Relaxed structures from a DFT study of C on B's site next to a vacancy of B in BN (F-43m)

They can include metastable forms and reference structures, such as a clean host or a free molecule. Learned potentials proposed many of the starting structures, and made any amorphous part.

A periodic cell (B126CN128, net moment 2 μB), relaxed in DD-r2SCAN (22.4% exact exchange):
255
Lattice="-7.1836 7.1836 7.1836 7.1836 -7.1836 7.1836 7.1836 7.1836 -7.1836" pbc="T T T"
B 7.184 7.179 -7.179
N 8.081 6.279 -6.279
B 7.184 5.375 -5.374
B 5.388 7.182 -5.386
N 8.08 4.47 -4.468
N 6.286 6.282 -4.486
B 10.759 3.587 -3.571
B 5.39 5.385 -3.591
B 8.975 5.372 -3.571
B 7.185 7.18 -3.588
N 6.285 4.485 -2.692
N 4.489 6.285 -2.694
N 2.693 8.082 -2.695
B 10.767 1.811 -1.799
B 5.391 3.595 -1.817
B 3.594 5.387 -1.799
B 7.198 5.38 -1.799
B 1.796 7.184 -1.796
B 5.386 7.185 -1.795
B 3.59 8.98 -1.794
B 1.795 10.776 -1.794
N 0.897 0.896 -0.896
N 2.694 2.693 -0.9
N 6.321 2.661 -0.943
N 0.898 4.488 -0.9
N 4.498 4.481 -0.901
N 2.696 6.283 -0.899
N 6.28 6.292 -0.896
N 0.898 8.081 -0.898
N 4.487 8.083 -0.896
N 2.692 9.877 -0.896
N 0.897 11.672 -0.896
N 9.959 2.645 -0.823
N 8.032 4.572 -0.823
B 3.587 -0.004 0.004
B 10.775 0.004 -0.003
B 1.795 1.795 0
B 5.391 1.78 -0.008
B 8.98 1.833 -0.018
B 0 3.591 0
B 3.595 3.59 -0.005
B 7.22 3.592 -0.018
B 1.796 5.385 -0.003
B 5.391 5.388 -0.003
B 3.591 7.184 0.001
B 1.794 8.979 0.004
B 5.383 8.98 0.005
B -0.001 10.774 0.004
B 3.587 10.774 0.007
B 1.794 12.567 0.007
N 4.488 -0.899 0.898
N 11.671 -0.897 0.897
N -0.896 0.895 0.901
N 2.694 0.897 0.897
N 6.286 0.899 0.892
N 9.869 0.898 0.891
N 0.899 2.693 0.898
N 4.501 2.691 0.884
N 8.085 2.698 0.892
N -0.896 4.491 0.901
N 2.697 4.486 0.895
N 6.285 4.482 0.891
N 0.898 6.28 0.893
N 4.49 6.284 0.897
N 2.691 8.081 0.9
N 0.895 9.875 0.902
N 4.483 9.877 0.905
N -0.9 11.671 0.9
N 2.69 11.67 0.905
B 3.589 -1.798 1.801
B 7.18 -1.792 1.792
B 10.773 -1.794 1.794
B 1.795 -0.003 1.799
B 5.385 -0.002 1.797
B 8.977 0.005 1.791
B 0.001 1.794 1.798
B 3.595 1.793 1.792
B 7.187 1.8 1.793
B 10.777 1.799 1.794
B -1.791 3.592 1.801
B 1.798 3.59 1.794
B 5.392 3.59 1.791
B 8.985 3.598 1.794
B 0.002 5.386 1.794
B 3.593 5.386 1.794
B 7.186 5.389 1.794
B 1.792 7.178 1.791
B 5.385 7.185 1.797
B -0.006 8.974 1.794
B 3.579 8.981 1.81
B 1.79 10.77 1.813
N 4.493 -2.693 2.692
N 8.08 -2.689 2.69
N 11.67 -2.693 2.692
N 2.694 -0.895 2.692
N 6.287 -0.895 2.691
N 9.874 -0.895 2.69
N 0.898 0.897 2.695
N 4.492 0.9 2.691
N 8.081 0.901 2.69
N 11.672 0.897 2.693
N -0.895 2.693 2.698
N 2.698 2.693 2.69
N 6.288 2.694 2.69
N 9.878 2.695 2.693
N -2.692 4.491 2.697
N 0.9 4.488 2.693
N 4.492 4.487 2.69
N 8.082 4.491 2.693
N -0.901 6.287 2.699
N 2.694 6.283 2.692
N 6.284 6.285 2.693
N -2.693 8.08 2.699
N 0.893 8.061 2.68
N 4.486 8.082 2.697
N -0.919 9.873 2.68
N 2.674 9.876 2.716
B 7.181 -3.59 3.591
B 10.771 -3.588 3.587
B 5.387 -1.794 3.592
B 8.977 -1.793 3.59
B 3.593 0 3.592
B 7.184 0.003 3.591
B 10.774 0 3.591
B -1.796 1.795 3.593
B 1.797 1.793 3.591
B 5.39 1.797 3.591
B 8.98 1.798 3.591
B -3.591 3.593 3.593
B 0.002 3.59 3.593
B 3.594 3.59 3.59
B 7.185 3.593 3.591
B -1.797 5.386 3.593
B 1.799 5.384 3.587
B 5.387 5.387 3.591
B -3.594 7.184 3.593
B 0.01 7.176 3.581
B 3.588 7.186 3.592
B -1.804 8.99 3.581
B 1.757 8.978 3.621
B 5.384 8.981 3.595
B -0.002 10.737 3.621
N 2.774 -2.613 4.441
N 4.489 -4.489 4.493
N 8.08 -4.488 4.49
N 6.285 -2.693 4.49
N 9.876 -2.693 4.488
N 0.898 -0.898 4.493
N 4.502 -0.885 4.49
N 8.081 -0.896 4.488
N -0.899 0.898 4.491
N 2.695 0.898 4.49
N 6.289 0.902 4.488
N -2.695 2.694 4.491
N 0.899 2.693 4.49
N 4.491 2.694 4.488
N 8.083 2.696 4.489
N -4.49 4.49 4.491
N -0.898 4.489 4.491
N 2.694 4.489 4.488
N 6.286 4.49 4.489
N -2.693 6.287 4.492
N 0.897 6.284 4.486
N 4.488 6.286 4.489
N -4.491 8.082 4.491
N -0.897 8.083 4.517
N 2.688 8.082 4.492
N 0.786 9.766 4.468
N -2.696 9.878 4.486
C 0.012 8.992 5.339
B 7.182 -5.388 5.389
B 5.384 -3.59 5.39
B 8.978 -3.591 5.386
B 3.592 -1.795 5.395
B 7.183 -1.795 5.387
B 1.797 -0.003 5.39
B 5.392 0.005 5.387
B -0.001 1.795 5.389
B 3.592 1.795 5.387
B 7.185 1.798 5.388
B -1.798 3.59 5.39
B 1.796 3.59 5.386
B 5.387 3.593 5.387
B -3.595 5.386 5.391
B 0 5.384 5.386
B 3.59 5.39 5.385
B 7.184 5.386 5.39
B -5.39 7.182 5.39
B -1.806 7.174 5.399
B 1.799 7.188 5.367
B 5.389 7.183 5.388
B -3.596 8.98 5.386
N 0.865 8.118 6.24
N 6.286 -4.49 6.287
N 4.496 -2.689 6.29
N 2.698 -0.891 6.29
N 6.288 -0.897 6.285
N 0.897 0.899 6.287
N 4.49 0.9 6.285
N -0.901 2.694 6.288
N 2.692 2.695 6.284
N 6.285 2.695 6.286
N -2.696 4.489 6.289
N 0.896 4.491 6.284
N 4.487 4.492 6.285
N -4.492 6.284 6.289
N -0.902 6.284 6.286
N 2.684 6.295 6.283
N 6.286 6.284 6.287
N -2.696 8.078 6.286
N 4.495 8.077 6.288
B 5.39 -5.389 7.187
B 3.595 -3.582 7.183
B 1.805 -1.792 7.183
B 5.389 -1.795 7.184
B -0.001 0.003 7.187
B 3.592 0.002 7.184
B 7.183 -0.002 7.182
B 1.795 1.796 7.184
B 5.385 1.796 7.182
B -0.002 3.591 7.184
B 3.588 3.593 7.181
B -1.8 5.383 7.187
B 1.793 5.391 7.179
B 5.388 5.387 7.185
B -0.016 7.187 7.176
N 4.502 -4.489 8.094
N 2.698 -2.689 8.086
N 0.898 -0.885 8.094
N 4.491 -0.896 8.084
N -0.901 0.901 8.085
N 2.694 0.901 8.084
N 6.282 0.895 8.078
N 0.896 2.695 8.082
N 4.483 2.695 8.077
N -0.899 4.49 8.081
N 2.69 4.494 8.078
N 0.895 6.298 8.068
B 3.593 -1.794 8.981
B 1.796 0.005 8.984
B 5.387 0 8.978
B -0.003 1.798 8.982
B 3.589 1.799 8.978
B -1.8 3.591 8.983
B 1.793 3.595 8.977
B 5.381 3.589 8.975
N 2.695 -0.896 9.881
N 0.897 0.902 9.881
N -0.9 2.695 9.879
N 2.692 2.696 9.877
B 1.796 -1.795 10.776
B -0.001 0.001 10.777
B 1.793 1.798 10.776
N 0.897 -0.898 11.674
N -0.899 0.898 11.674

A periodic cell (B126CN128, charge -1, net moment 1 μB), relaxed in DD-r2SCAN (22.4% exact exchange):
255
Lattice="-7.1836 7.1836 7.1836 7.1836 -7.1836 7.1836 7.1836 7.1836 -7.1836" pbc="T T T"
N 8.081 4.49 -4.467
N 6.281 6.283 -4.495
B 7.174 3.583 -3.584
B 5.384 5.387 -3.595
N 4.488 2.692 -2.691
N 11.663 2.702 -2.696
N 2.693 4.487 -2.691
N 6.284 4.487 -2.696
N 4.489 6.284 -2.696
N 6.293 8.073 -2.696
N 4.49 9.876 -2.694
B 3.59 1.791 -1.789
B 7.181 1.794 -1.795
B 10.773 1.802 -1.802
B 1.796 3.586 -1.79
B 5.384 3.59 -1.795
B 8.97 3.604 -1.809
B 3.59 5.387 -1.797
B 7.195 5.379 -1.809
B 5.393 7.183 -1.802
B 3.591 8.976 -1.799
N 0.897 0.893 -0.894
N 4.486 0.896 -0.891
N 8.081 0.9 -0.9
N 11.669 0.901 -0.901
N 2.695 2.687 -0.89
N 6.286 2.695 -0.899
N 9.875 2.707 -0.913
N 0.905 4.483 -0.891
N 4.49 4.49 -0.9
N 8.085 4.494 -0.908
N 2.694 6.284 -0.898
N 6.297 6.285 -0.913
N 0.899 8.08 -0.896
N 4.492 8.079 -0.901
N 2.692 9.87 -0.904
B 3.585 -0.005 0.02
B 7.181 0 0.003
B 10.772 0.002 -0.003
B 1.795 1.783 0.016
B 5.386 1.795 0.003
B 8.979 1.803 -0.007
B 0.002 3.587 0.005
B 3.59 3.591 0.003
B 7.186 3.595 -0.003
B 1.797 5.384 0.004
B 5.394 5.388 -0.007
B 0 7.175 0.002
B 3.593 7.182 -0.003
B 1.794 8.975 -0.004
B 3.585 10.769 -0.003
B 1.787 12.564 0
N 4.47 -0.9 0.92
N 8.079 -0.895 0.9
N 11.67 -0.897 0.896
N 2.691 0.88 0.92
N 6.29 0.9 0.894
N 9.876 0.903 0.893
N 13.465 0.896 0.898
N 0.899 2.688 0.904
N 4.491 2.7 0.894
N 8.084 2.699 0.892
N 11.671 2.692 0.898
N -0.896 4.484 0.902
N 2.696 4.489 0.9
N 6.29 4.493 0.892
N 0.904 6.283 0.905
N 4.494 6.285 0.893
N -0.899 8.08 0.899
N 2.694 8.079 0.896
N 6.283 8.081 0.898
N 0.892 9.876 0.9
N 4.487 9.874 0.897
N -0.9 11.669 0.9
N 2.687 11.65 0.882
N 0.873 13.463 0.882
B 3.555 -1.799 1.833
B 7.176 -1.793 1.806
B 10.77 -1.794 1.796
B 1.792 -0.036 1.833
B 5.381 -0.017 1.813
B 8.976 0.004 1.795
B 12.567 0.002 1.792
B 0.005 1.789 1.804
B 3.574 1.791 1.813
B 7.186 1.799 1.795
B 10.775 1.799 1.794
B -1.795 3.59 1.797
B 1.798 3.586 1.806
B 5.39 3.595 1.795
B 8.983 3.598 1.791
B 0.001 5.384 1.798
B 3.594 5.385 1.795
B 7.189 5.393 1.791
B 1.797 7.179 1.796
B 5.389 7.185 1.794
B -0.005 8.974 1.793
B 3.592 8.977 1.792
B 1.803 10.767 1.785
B -0.009 12.579 1.785
N 4.587 0.997 2.612
N 4.483 -2.698 2.698
N 8.081 -2.694 2.697
N 11.671 -2.695 2.694
N 2.58 -1.011 2.659
N 6.288 -0.898 2.698
N 9.876 -0.896 2.694
N 0.893 0.893 2.698
N 8.083 0.901 2.692
N 11.672 0.897 2.693
N -0.9 2.693 2.696
N 2.693 2.697 2.698
N 6.297 2.706 2.691
N 9.878 2.696 2.691
N -2.695 4.49 2.694
N 0.896 4.49 2.697
N 4.492 4.492 2.692
N 8.085 4.495 2.691
N -0.899 6.285 2.696
N 2.695 6.285 2.694
N 6.287 6.287 2.691
N -2.695 8.082 2.695
N 0.896 8.08 2.694
N 4.488 8.081 2.693
N -0.899 9.877 2.694
N 2.69 9.874 2.689
C 1.816 -1.775 3.546
B 7.185 -3.595 3.601
B 10.772 -3.593 3.593
B 5.368 -1.772 3.628
B 8.974 -1.796 3.595
B 0.009 0.003 3.572
B 7.175 0.001 3.594
B 10.773 0 3.59
B -1.792 1.794 3.591
B 1.818 1.777 3.628
B 5.388 1.797 3.613
B 8.978 1.797 3.589
B -3.591 3.593 3.591
B -0.004 3.594 3.601
B 3.592 3.585 3.594
B 7.187 3.596 3.591
B -1.799 5.389 3.594
B 1.795 5.384 3.595
B 5.388 5.387 3.589
B -3.593 7.184 3.593
B -0.003 7.181 3.593
B 3.591 7.182 3.59
B -1.8 8.977 3.593
B 1.794 8.977 3.588
N 2.663 -2.656 4.44
N 0.935 -0.928 4.44
N 6.307 -2.716 4.494
N 4.574 -0.952 4.541
N 8.082 -0.899 4.492
N 6.29 0.9 4.49
N 9.877 0.897 4.487
N 2.639 0.983 4.541
N 0.875 2.716 4.494
N 4.491 2.7 4.49
N 8.082 2.695 4.488
N -4.49 4.49 4.49
N -0.907 4.497 4.493
N 2.692 4.491 4.492
N 6.285 4.492 4.488
N -2.698 6.287 4.493
N 0.894 6.286 4.492
N 4.488 6.286 4.487
N -4.49 8.079 4.493
N -0.901 8.081 4.492
N 2.691 8.082 4.487
N 6.283 8.083 4.49
N 0.894 9.877 4.488
B 3.632 -1.733 5.347
B 1.858 0.041 5.346
B 7.185 -5.389 5.392
B 5.391 -3.586 5.389
B 7.181 -1.802 5.395
B 5.364 -0.028 5.362
B 8.976 -0.002 5.387
B 0.005 1.8 5.389
B 3.562 1.774 5.362
B 7.178 1.79 5.385
B -1.799 3.594 5.392
B 1.789 3.591 5.395
B 5.38 3.587 5.385
B 8.977 3.589 5.385
B -3.595 5.388 5.393
B -0.007 5.389 5.394
B 3.589 5.385 5.387
B 7.179 5.386 5.385
B -5.389 7.181 5.393
B -1.801 7.183 5.394
B 1.794 7.183 5.387
B 5.383 7.184 5.384
N 6.287 -4.495 6.289
N 4.486 -2.706 6.288
N 2.704 -0.886 6.273
N 6.307 -0.902 6.306
N 0.885 0.895 6.288
N 4.487 0.896 6.283
N -0.905 2.696 6.289
N 2.688 2.716 6.306
N 6.283 2.692 6.284
N -2.699 4.49 6.289
N 0.89 4.498 6.292
N 4.487 4.492 6.287
N 8.076 4.485 6.28
N -4.494 6.283 6.291
N -0.906 6.288 6.293
N 2.691 6.287 6.285
N 6.277 6.285 6.28
B 5.388 -5.387 7.184
B 3.597 -3.584 7.177
B 1.81 -1.781 7.168
B 5.391 -1.797 7.177
B 0.007 0.007 7.176
B 3.597 0.006 7.169
B -1.797 1.797 7.184
B 1.794 1.801 7.177
B 5.377 1.786 7.172
B -0.006 3.595 7.189
B 3.582 3.593 7.186
B 7.178 3.587 7.179
B -1.81 5.388 7.2
B 1.791 5.39 7.187
B 5.382 5.387 7.18
B 7.176 7.178 7.181
N 2.696 -2.689 8.076
N 0.902 -0.895 8.076
N 4.491 -0.898 8.081
N 2.692 0.901 8.081
N 0.892 2.697 8.086
N 4.487 2.694 8.083
N -0.905 4.492 8.088
N 2.69 4.497 8.088
B 3.595 -1.792 8.974
B 1.798 0.004 8.974
B 5.386 -0.002 8.976
B -0.003 1.798 8.98
B 3.589 1.796 8.976
B -1.804 3.598 8.988
B 1.791 3.594 8.982
B 5.381 3.588 8.977
N 2.695 -0.896 9.877
N 0.897 0.898 9.878
N -0.9 2.693 9.88
N 2.692 2.693 9.879
B 1.798 -1.793 10.774
B 0 0.002 10.774
B -1.799 1.801 10.774
B 1.796 1.794 10.778
B -3.59 3.602 10.755
N 0.897 -0.897 11.674
N 0.904 2.686 11.677

A periodic cell (B126CN128, charge -2), relaxed in DD-r2SCAN (22.4% exact exchange):
255
Lattice="-7.1836 7.1836 7.1836 7.1836 -7.1836 7.1836 7.1836 7.1836 -7.1836" pbc="T T T"
N 4.492 4.493 -4.491
N 8.101 4.49 -4.477
N 6.275 6.276 -4.495
N 4.489 8.102 -4.477
B 10.775 3.588 -3.59
B 5.381 5.382 -3.608
B 8.973 5.378 -3.596
B 7.166 7.167 -3.607
B 5.377 8.974 -3.596
N 4.491 2.694 -2.693
N 8.088 2.688 -2.686
N 2.693 4.492 -2.693
N 6.285 4.486 -2.693
N 4.484 6.287 -2.693
N 8.075 6.281 -2.699
N 2.687 8.089 -2.686
N 6.279 8.077 -2.698
B 3.597 1.8 -1.801
B 7.189 1.79 -1.791
B 1.799 3.598 -1.801
B 5.389 3.591 -1.8
B 8.982 3.587 -1.793
B 3.59 5.39 -1.8
B 7.179 5.383 -1.802
B 5.382 7.18 -1.802
B 3.586 8.983 -1.793
N 0.9 0.901 -0.878
N 4.49 0.898 -0.898
N 8.081 0.896 -0.892
N 11.679 0.899 -0.893
N 2.694 2.695 -0.899
N 6.285 2.693 -0.896
N 9.879 2.693 -0.894
N 0.897 4.492 -0.898
N 4.488 4.49 -0.897
N 8.081 4.489 -0.897
N 2.692 6.287 -0.896
N 6.281 6.283 -0.899
N 0.895 8.082 -0.892
N 4.488 8.082 -0.897
N 2.692 9.88 -0.894
N 0.898 11.68 -0.893
B 7.188 -0.001 0.005
B 10.8 -0.037 0.039
B 1.803 1.804 0.005
B 5.389 1.797 0.002
B 8.977 1.796 0.012
B 12.567 1.782 -0.02
B 3.593 3.595 0.001
B 7.181 3.594 0.004
B 10.777 3.585 -0.001
B 1.796 5.39 0.002
B 5.386 5.387 0.001
B 8.979 5.387 -0.002
B -0.002 7.19 0.005
B 3.593 7.182 0.004
B 7.18 7.181 -0.004
B 1.795 8.978 0.012
B 5.386 8.98 -0.002
B -0.038 10.801 0.039
B 3.584 10.778 -0.001
B 1.781 12.568 -0.02
N 13.499 0.863 0.849
N 0.862 13.5 0.849
N 8.077 -0.895 0.902
N 2.693 0.899 0.893
N 6.283 0.9 0.901
N 9.852 0.922 0.906
N 0.898 2.694 0.893
N 4.488 2.695 0.899
N 8.072 2.703 0.902
N 11.68 2.685 0.896
N 2.694 4.49 0.899
N 6.283 4.493 0.9
N 0.899 6.284 0.9
N 4.492 6.284 0.9
N -0.896 8.078 0.902
N 2.702 8.073 0.902
N 0.921 9.853 0.906
N 2.684 11.681 0.896
N 11.592 -0.825 0.972
N -0.826 11.593 0.971
B 7.187 -1.792 1.795
B 12.526 -0.059 1.763
B 1.78 0.006 1.78
B 5.385 0 1.794
B 8.979 0.007 1.804
B 0.005 1.782 1.78
B 3.59 1.796 1.796
B 7.178 1.804 1.805
B 10.768 1.789 1.8
B 1.795 3.591 1.796
B 5.385 3.597 1.806
B 8.974 3.595 1.802
B -0.001 5.386 1.794
B 3.596 5.387 1.806
B 7.182 5.392 1.801
B -1.793 7.188 1.795
B 1.803 7.179 1.805
B 5.391 7.184 1.801
B 0.005 8.98 1.804
B 3.594 8.975 1.802
B 1.788 10.769 1.8
B -0.061 12.527 1.763
N 4.486 -2.692 2.691
N 8.08 -2.691 2.694
N 2.68 -0.9 2.678
N 6.282 -0.896 2.694
N 9.851 -0.89 2.718
N 0.89 0.891 2.682
N 4.485 0.892 2.685
N 8.07 0.907 2.703
N -0.901 2.681 2.678
N 2.687 2.688 2.685
N 6.28 2.701 2.701
N 9.871 2.702 2.7
N 0.891 4.486 2.685
N 4.49 4.491 2.699
N 8.08 4.496 2.697
N -0.897 6.283 2.694
N 2.7 6.281 2.701
N 6.29 6.291 2.695
N -2.692 8.081 2.694
N 0.906 8.071 2.703
N 4.495 8.081 2.697
N -0.891 9.852 2.718
N 2.701 9.872 2.7
B 7.186 -3.586 3.585
B 5.384 -1.793 3.589
B 8.977 -1.784 3.592
B 3.581 -0.001 3.583
B 7.177 0.008 3.598
B 10.767 0.003 3.586
B 1.789 1.79 3.586
B 5.375 1.799 3.595
B 8.97 1.804 3.6
B -0.002 3.582 3.583
B 3.587 3.588 3.6
B 7.171 3.61 3.614
B 10.771 3.593 3.594
B -1.794 5.385 3.589
B 1.798 5.377 3.595
B 5.391 5.392 3.617
B 0.007 7.178 3.598
B 3.609 7.173 3.614
B -1.786 8.978 3.592
B 1.803 8.971 3.6
B 0.002 10.768 3.586
N 4.492 -4.488 4.49
N 8.087 -4.487 4.49
N 2.697 -2.694 4.493
N 6.284 -2.691 4.488
N 4.483 -0.898 4.485
N 8.071 -0.894 4.498
N 2.683 0.888 4.479
N 6.279 0.9 4.493
N -2.696 2.698 4.493
N 0.887 2.684 4.479
N 4.481 2.672 4.468
N 8.074 2.702 4.498
N -4.489 4.493 4.49
N -0.9 4.484 4.485
N 2.671 4.482 4.468
N 6.283 4.511 4.508
N -2.692 6.285 4.488
N 0.899 6.28 4.493
N 4.509 6.285 4.508
N -4.488 8.088 4.49
N -0.895 8.073 4.498
N 2.701 8.075 4.498
B 5.386 -3.59 5.383
B 3.589 -1.797 5.386
B 7.179 -1.79 5.389
B 1.787 -0.005 5.38
B 5.381 0.007 5.388
B 8.973 0.007 5.392
B -0.006 1.788 5.38
B 3.584 1.8 5.382
B 7.168 1.812 5.403
B -1.798 3.59 5.386
B 1.799 3.585 5.382
B 5.35 3.627 5.43
B 8.966 3.6 5.398
B -3.592 5.387 5.383
B 0.006 5.382 5.388
B 3.626 5.351 5.43
B 7.173 5.419 5.427
B -1.791 7.181 5.389
B 1.811 7.169 5.403
B 5.418 7.174 5.427
B 3.599 8.967 5.398
N 4.414 4.415 6.213
N 6.287 -4.486 6.279
N 4.49 -2.694 6.285
N 2.691 -0.9 6.283
N 6.281 -0.897 6.287
N 0.888 0.889 6.281
N 4.484 0.896 6.282
N -0.901 2.692 6.283
N 2.668 2.669 6.276
N 6.279 2.694 6.294
N -2.695 4.491 6.285
N 0.895 4.486 6.282
N -4.488 6.288 6.279
N -0.898 6.283 6.287
N 2.693 6.28 6.294
N 6.402 6.404 6.255
C 7.159 7.16 7.138
B 7.182 -3.59 7.179
B 5.386 -1.794 7.182
B 3.591 0.005 7.179
B 1.795 1.796 7.171
B 5.385 1.813 7.185
B 0.004 3.592 7.179
B 3.625 3.626 7.15
B -1.795 5.387 7.182
B 1.812 5.386 7.185
B -3.591 7.183 7.179
N 2.695 -2.695 8.082
N 6.284 -2.695 8.077
N 0.898 -0.898 8.08
N 4.49 -0.899 8.079
N -0.899 0.899 8.08
N 2.694 0.898 8.076
N -2.696 2.696 8.082
N 0.897 2.695 8.076
N 4.493 2.693 8.077
N -0.9 4.491 8.079
N 2.692 4.494 8.077
N -2.696 6.285 8.077
B 5.416 3.622 8.944
B 3.621 5.418 8.944
B 5.386 -3.599 8.973
B 3.594 -1.795 8.976
B 1.801 0.006 8.973
B 0.005 1.802 8.973
B 3.603 1.811 8.966
B -1.796 3.595 8.976
B 1.81 3.605 8.966
B -3.601 5.387 8.973
N 4.491 -2.697 9.874
N 2.701 -0.896 9.871
N 0.904 0.905 9.87
N -0.897 2.702 9.871
N 2.698 2.699 9.872
B 1.798 -1.789 10.773
B 0.006 0.008 10.774
B 3.596 0.003 10.769
B -1.79 1.799 10.773
B 1.803 1.804 10.765
B 3.602 3.604 10.759
N 0.92 -0.89 11.656
N -0.891 0.921 11.656
B 1.801 -0.007 12.559
B -0.008 1.803 12.559
